Relaxed surfaces of BiScO4 (P2/c)

Miller indices refer to the conventional cell with roughly a = 5.7 Å, b = 5.7 Å, c = 6.1 Å, beta = 118.9°. A slab's termination, or an adsorbate's site, needn't be the most stable one. Unless it was free, the lattice is the bulk crystal's, which may come from another functional.

A (10-1) slab (12 Bi, 48 O and 12 Sc atoms), relaxed in r2SCAN:
72
Lattice="8.2971 0 0 0.3934 8.2878 0 0 0 30.6007" pbc="T T F"
O 4.974 0.165 7.203
O 3.646 0.286 7.151
O 1.453 5.539 7.222
O 2.245 6.219 8.095
Bi 5.005 4.948 8.21
O 6.97 4.646 8.697
Bi 1.067 0.351 8.884
Sc 4.406 1.153 8.95
O 4.356 3.069 8.858
Sc 0.423 5.334 9.04
O 2.831 0.283 9.949
O 8.524 7.2 9.861
O 4.497 5.762 10.046
O 5.458 0.299 10.398
O 8.353 1.444 10.374
O 1.214 4.188 10.383
Bi 3.331 4.111 11.33
Sc 4.323 7.334 11.374
Bi 7.18 0.022 11.489
Sc 0.18 3.074 11.717
O 3.132 5.95 12.345
O 6.191 6.982 12.43
O 7.116 1.719 12.624
O 1.869 2.816 12.645
O 7.41 4.296 12.903
O 0.475 7.307 12.865
O 3.191 0.131 12.968
O 4.471 3.106 13.029
Sc 2.345 6.999 13.918
Bi 3.105 1.886 14.043
Bi 7.373 6.061 13.978
Sc 6.242 2.871 14.084
O 0.892 5.781 14.911
O 6.04 4.749 15.024
O 1.714 0.557 15.075
O 4.851 1.668 15.141
O 3.414 6.17 15.414
O 2.225 3.089 15.53
O 6.551 7.282 15.48
O 7.373 2.057 15.644
Sc 2.023 4.968 16.47
Bi 5.16 5.952 16.512
Sc 5.921 0.84 16.636
Bi 0.892 1.778 16.576
O 3.794 4.732 17.526
O 5.074 7.707 17.587
O 7.79 0.531 17.69
O 0.855 3.542 17.651
O 6.396 5.023 17.91
O 1.149 6.12 17.93
O 2.074 0.856 18.124
O 5.134 1.889 18.209
Sc 8.085 4.764 18.838
Bi 1.085 7.817 19.065
Sc 3.942 0.504 19.181
Bi 4.934 3.727 19.225
O 7.051 3.65 20.172
O 8.209 6.394 20.18
O 2.807 7.539 20.156
O 3.768 2.076 20.508
O 5.434 7.555 20.606
O 8.039 0.639 20.693
Sc 7.842 2.504 21.515
Sc 3.859 6.686 21.605
O 3.909 4.77 21.697
Bi 7.199 7.487 21.67
O 1.295 3.192 21.857
Bi 3.26 2.89 22.345
O 6.02 1.619 22.46
O 6.812 2.299 23.332
O 4.619 7.553 23.403
O 3.291 7.673 23.352

A (10-1) slab (12 Bi, 48 O and 12 Sc atoms), relaxed in r2SCAN:
72
Lattice="8.2971 0 0 0.3934 8.2878 0 0 0 30.6007" pbc="T T F"
O 3.855 0.372 7.081
O 1.365 5.578 7.211
O 5.155 0.136 7.294
O 2.163 6.26 8.093
Bi 5.012 4.952 8.23
O 6.958 4.609 8.747
Bi 1.052 0.332 8.863
O 4.324 3.092 8.894
Sc 4.423 1.168 8.953
Sc 0.418 5.32 9.046
O 2.84 0.258 9.893
O 8.505 7.193 9.861
O 4.489 5.76 10.064
O 5.446 0.324 10.432
O 0.07 1.431 10.379
O 1.239 4.179 10.386
Bi 3.334 4.121 11.332
Sc 4.319 7.347 11.373
Bi 7.182 0.019 11.49
Sc 0.185 3.067 11.713
O 3.13 5.956 12.351
O 6.19 6.98 12.433
O 7.129 1.715 12.629
O 1.872 2.825 12.65
O 7.415 4.293 12.901
O 0.474 7.303 12.868
O 3.176 0.139 12.959
O 4.476 3.101 13.021
Sc 2.34 7.002 13.922
Bi 3.105 1.89 14.044
Bi 7.371 6.058 13.976
Sc 6.249 2.868 14.081
O 0.89 5.781 14.913
O 6.036 4.746 15.019
O 1.716 0.56 15.076
O 4.853 1.666 15.134
O 3.412 6.173 15.42
O 2.229 3.092 15.535
O 6.549 7.278 15.478
O 7.375 2.057 15.642
Sc 2.016 4.971 16.474
Bi 5.16 5.949 16.511
Sc 5.925 0.837 16.633
Bi 0.894 1.781 16.579
O 3.789 4.738 17.533
O 5.089 7.699 17.596
O 7.791 0.536 17.687
O 0.85 3.546 17.654
O 6.393 5.013 17.904
O 1.136 6.123 17.925
O 2.075 0.858 18.122
O 5.135 1.882 18.204
Sc 8.08 4.771 18.841
Bi 1.083 7.82 19.064
Sc 3.946 0.491 19.181
Bi 4.931 3.717 19.222
O 2.819 7.515 20.123
O 7.026 3.659 20.169
O 8.195 6.407 20.176
O 3.776 2.079 20.491
O 8.057 0.645 20.694
O 5.425 7.58 20.662
Sc 7.848 2.519 21.508
Sc 3.842 6.671 21.602
O 3.941 4.746 21.66
Bi 7.213 7.506 21.692
O 1.307 3.23 21.808
Bi 3.253 2.887 22.325
O 6.102 1.579 22.462
O 6.9 2.26 23.344
O 3.11 7.702 23.261
O 4.41 7.466 23.474

A (001) slab (4 Bi, 16 O and 4 Sc atoms), relaxed in r2SCAN:
24
Lattice="5.7262 0 0 0 5.7281 0 0 0 23.9318" pbc="T T F"
O 0.656 0.818 7.444
O 3.642 3.591 7.454
Bi 4.993 2.185 8.009
Sc 2.177 5.113 8.037
O 3.548 0.762 8.522
O 0.752 3.644 8.498
O 5.014 2.207 10.149
O 2.115 5.101 10.085
Sc 3.494 0.798 10.633
Bi 0.74 3.648 10.639
O 4.982 5.059 11.136
O 2.148 2.246 11.18
O 3.578 0.779 12.752
O 0.744 3.694 12.796
Sc 2.232 2.227 13.299
Bi 4.986 5.105 13.292
O 0.712 0.818 13.783
O 3.611 3.653 13.847
O 2.178 2.263 15.409
O 4.974 5.109 15.434
Bi 0.733 0.84 15.922
Sc 3.55 3.64 15.895
O 5.071 2.207 16.487
O 2.084 5.163 16.477

A (11-1) slab (6 Bi, 24 O and 6 Sc atoms), relaxed in r2SCAN:
36
Lattice="6.0044 0 0 2.681 7.6428 0 0 0 24.9697" pbc="T T F"
O 5.125 1.368 7.472
O 6.52 5.145 7.52
O 2.207 0.285 8.214
O 3.598 4.098 8.212
Sc 4.824 5.872 8.345
Bi 3.454 1.96 8.374
O 1.564 2.649 9.039
O 2.904 6.486 8.995
Sc 0.334 0.877 9.136
Bi 1.724 4.791 9.078
O 4.535 1.601 10.049
O 5.833 5.506 10.039
O 0.678 0.843 11.234
O 2.016 4.636 11.167
Sc 4.872 1.575 12.042
Bi 6.192 5.315 12.095
O 5.074 3.598 12.223
O 6.459 7.392 12.239
O 2.97 2.17 12.747
O 4.265 6.019 12.73
Bi 1.851 0.453 12.875
Sc 3.171 4.192 12.928
O 7.365 4.925 13.735
O 6.027 1.132 13.803
O 2.21 0.261 14.931
O 3.508 4.166 14.921
Sc 7.709 4.89 15.834
Bi 6.319 0.977 15.892
O 6.479 3.118 15.931
O 7.82 6.924 15.975
Bi 4.589 3.807 16.596
Sc 5.9 7.539 16.625
O 4.445 1.67 16.758
O 5.836 5.483 16.756
O 1.523 0.622 17.45
O 2.918 4.399 17.497

A (110) slab (6 Bi, 24 O and 6 Sc atoms), relaxed in r2SCAN:
36
Lattice="6.0554 0 0 -2.7601 7.6146 0 0 0 24.9356" pbc="T T F"
O 4.831 2.795 7.517
O 3.412 6.61 7.454
O 1.727 1.629 8.187
O 0.289 5.49 8.182
Sc 0.4 3.27 8.34
Bi -0.895 7.213 8.379
O 2.358 4.078 8.899
O 3.795 0.248 9.019
Sc 3.626 2.438 8.951
Bi 2.197 6.091 9.129
O -0.648 2.968 10.011
O -1.983 6.763 10.041
O 3.198 2.227 11.182
O 1.88 6.006 11.174
Bi -0.994 2.857 12.04
Sc -2.364 6.586 12.144
O 0.135 1.084 12.216
O -1.219 4.902 12.247
O 0.936 3.538 12.72
O -0.471 7.335 12.689
Sc 0.675 5.651 12.791
Bi 2.064 1.765 12.895
O 3.928 2.395 13.753
O 2.486 6.231 13.762
O 1.719 1.654 14.925
O 0.293 5.474 14.895
Bi 2.169 6.146 15.807
O 3.331 4.374 15.916
O 4.769 0.544 16.037
Sc 3.5 2.184 15.985
Sc 0.671 1.352 16.595
Bi -0.795 5.024 16.557
O -0.656 2.993 16.748
O -1.978 6.747 16.753
O 2.295 1.827 17.419
O 0.954 5.627 17.481

A (22-1) slab (12 Bi, 48 O and 12 Sc atoms), relaxed in r2SCAN:
72
Lattice="8.0994 0 0 0.076 10.6125 0 0 0 25.1605" pbc="T T F"
O 7.088 0.765 7.227
O 1.11 9.781 7.281
O 3.028 0.809 7.372
O 3.12 7.254 7.433
O 5.126 9.775 7.351
O 1.063 3.298 7.533
O 5.073 3.286 7.45
O 7.093 7.307 7.511
Sc 0.926 1.326 7.62
Bi 5.131 1.319 7.633
Sc 7.221 9.16 7.642
Bi 3.073 9.287 7.641
Sc 7.069 6.646 9.325
Bi 1.013 3.935 9.446
O 1.073 6.111 9.446
Sc 5.16 3.892 9.524
O 3.072 4.42 9.534
O 7.125 4.48 9.498
O 5.078 6.029 9.475
Bi 3.11 6.584 9.507
O 0.932 1.605 9.58
O 5.129 1.692 9.612
O 3.101 8.824 9.607
O 7.165 8.822 9.596
O 1.066 3.393 11.485
O 5.083 3.357 11.549
O 3.083 7.119 11.503
O 7.114 7.093 11.514
O 3.023 0.734 11.6
Bi 1.027 1.24 11.637
Sc 5.002 1.248 11.592
Bi 7.131 9.228 11.615
O 5.136 9.752 11.65
O 7.081 0.767 11.671
Sc 3.165 9.234 11.701
O 1.086 9.708 11.652
Bi 5.08 3.936 13.523
O 7.125 4.409 13.489
O 1.046 6.036 13.511
O 5.097 6.08 13.509
Sc 3.017 6.555 13.459
Bi 7.151 6.56 13.546
O 1.023 1.819 13.612
Sc 1.104 3.928 13.568
O 3.084 4.442 13.56
O 7.167 8.695 13.646
O 5.04 1.783 13.675
O 3.099 8.669 13.658
O 0.977 3.484 15.549
O 3.034 0.756 15.626
Sc 0.946 1.284 15.637
O 5.174 3.571 15.58
O 3.081 6.965 15.554
O 7.117 6.967 15.564
O 7.081 0.696 15.662
Bi 5.094 1.241 15.715
Bi 3.073 9.204 15.653
O 5.109 9.677 15.714
O 1.105 9.76 15.685
Sc 7.213 9.142 15.836
Sc 5.18 3.85 17.54
Bi 0.975 3.857 17.527
Bi 3.11 6.502 17.519
Sc 7.061 6.628 17.518
O 5.043 1.878 17.628
O 7.189 8.481 17.649
O 1.033 1.89 17.71
O 3.062 8.534 17.727
O 3.078 4.367 17.789
O 1.056 6.014 17.81
O 7.117 4.411 17.934
O 5.073 6.008 17.88

A (010) slab (8 Bi, 32 O and 8 Sc atoms), relaxed in r2SCAN with the first 18 atoms held:
48
Lattice="6.0044 0 0 -0.6423 10.1239 0 0 0 26.3526" pbc="T T F"
O 5.403 2.754 11.705
Bi 3.512 3.796 11.705
O 1.621 4.839 11.705
O 2.08 7.816 11.705
Bi 0.189 8.858 11.705
O 4.302 9.901 11.705
O 1.06 0.223 13.176
Bi 5.174 1.265 13.176
O 3.282 2.308 13.176
O 3.742 5.285 13.176
Bi 1.85 6.327 13.176
O -0.041 7.37 13.176
O 4.033 0.257 14.566
O 0.31 2.274 14.566
O 0.709 5.319 14.566
O 2.991 7.336 14.566
Sc 2.171 1.265 14.685
Sc 4.852 6.327 14.685
Bi 1.997 6.254 7.414
O 0.936 1.992 7.614
O 3.694 5.185 7.612
O 0.249 2.261 8.71
O 0.629 5.383 8.791
O 2.978 7.454 8.785
O 3.978 0.375 8.858
Sc 4.703 6.226 9.024
Sc 2.333 1.26 9.085
Sc 3.233 8.969 10.116
O 2.398 2.911 10.212
Sc 0.53 3.914 10.236
O 5.119 7.898 10.21
O 1.289 9.888 10.299
O 4.684 4.866 10.433
O 2.447 2.752 15.963
Sc 0.619 3.823 15.999
Sc 3.084 8.831 15.992
O 1.26 9.915 15.977
O 4.741 4.848 16.128
O 4.966 7.804 16.13
Bi 3.514 3.751 17.36
Bi 0.188 8.902 17.36
O 5.492 2.748 17.464
O 1.81 4.817 17.466
O 1.893 7.834 17.46
O 4.217 9.907 17.458
Bi 5.173 1.262 18.908
O 1.021 0.021 18.989
O 3.316 2.496 18.979

A (11-1) slab (10 Bi, 40 O and 10 Sc atoms), relaxed in r2SCAN with the first 24 atoms held:
60
Lattice="6.0044 0 0 2.681 7.6428 0 0 0 32.5548" pbc="T T F"
O 2.991 2.16 12.781
O 4.302 6.007 12.805
Bi 1.85 0.452 12.946
Sc 3.191 4.186 13.023
O 5.963 1.142 13.727
O 7.334 4.943 13.699
O 2.08 0.335 15.035
O 3.39 4.177 15.063
Sc 7.533 4.934 15.739
Bi 6.193 1.026 15.816
O 6.423 3.114 15.957
O 7.733 6.96 15.981
O 4.302 1.717 16.598
O 5.672 5.513 16.574
Bi 4.531 3.804 16.738
Sc 5.872 7.539 16.815
O 1.329 0.653 17.492
O 2.64 4.495 17.52
O 4.761 3.688 18.828
O 6.071 7.53 18.856
Sc 1.529 0.644 19.532
Bi 2.87 4.378 19.609
O 3.099 6.466 19.75
O 1.729 2.67 19.774
O 5.223 1.331 7.451
O 6.621 5.116 7.521
O 2.276 0.264 8.164
O 3.673 4.073 8.168
Bi 3.535 1.932 8.319
Sc 4.9 5.847 8.288
O 1.663 2.618 9.047
O 2.999 6.454 9.004
Sc 0.42 0.851 9.149
Bi 1.813 4.76 9.09
O 4.601 1.58 10.003
O 5.885 5.491 9.998
O 0.721 0.823 11.249
O 2.047 4.626 11.191
Sc 4.866 1.574 11.993
Bi 6.186 5.321 12.046
O 5.054 3.61 12.211
O 6.439 7.396 12.221
O 5.671 1.22 20.344
O 6.966 5.077 20.334
Bi 7.219 7.152 20.508
Sc 5.858 3.256 20.561
O 3.999 4.007 21.305
O 2.673 0.204 21.364
O 6.123 3.25 22.552
O 7.52 6.982 22.557
Sc 4.299 3.979 23.406
Bi 2.907 0.07 23.465
O 3.057 2.212 23.508
O 4.401 6.019 23.551
Bi 1.184 2.898 24.236
Sc 2.501 6.626 24.267
O 1.047 0.757 24.387
O 2.444 4.567 24.391
O 6.785 7.357 25.034
O 5.501 3.499 25.103
